Relaxed crystal structures

Cu2InAlSe3S (P1), relaxed in r2SCAN+rVV10:
{"group": "P1", "cell": {"a": 5.596, "b": 5.6, "c": 6.828, "alpha": 113.92, "beta": 113.97, "gamma": 90.13}, "sites": [["Cu", "1a", 0, 0, 0], ["Cu", "1a", 0.2374, 0.7029, 0.472], ["In", "1a", 0.7248, 0.2293, 0.4848], ["Al", "1a", 0.4758, 0.4731, 0.9921], ["Se", "1a", 0.1284, 0.625, 0.7515], ["Se", "1a", 0.5943, 0.0907, 0.7512], ["Se", "1a", 0.8634, 0.8276, 0.2235], ["S", "1a", 0.343, 0.3602, 0.2229]]}

Ag2InBS4 (I-4), relaxed in r2SCAN+rVV10:
{"group": "I-4", "cell": {"a": 5.634, "c": 10.053}, "sites": [["Ag", "2a", 0, 0, 0], ["Ag", "2c", 0, 0.5, 0.25], ["In", "2b", 0, 0, 0.5], ["B", "2d", 0, 0.5, 0.75], ["S", "8g", 0.2002, 0.2954, 0.6436]]}
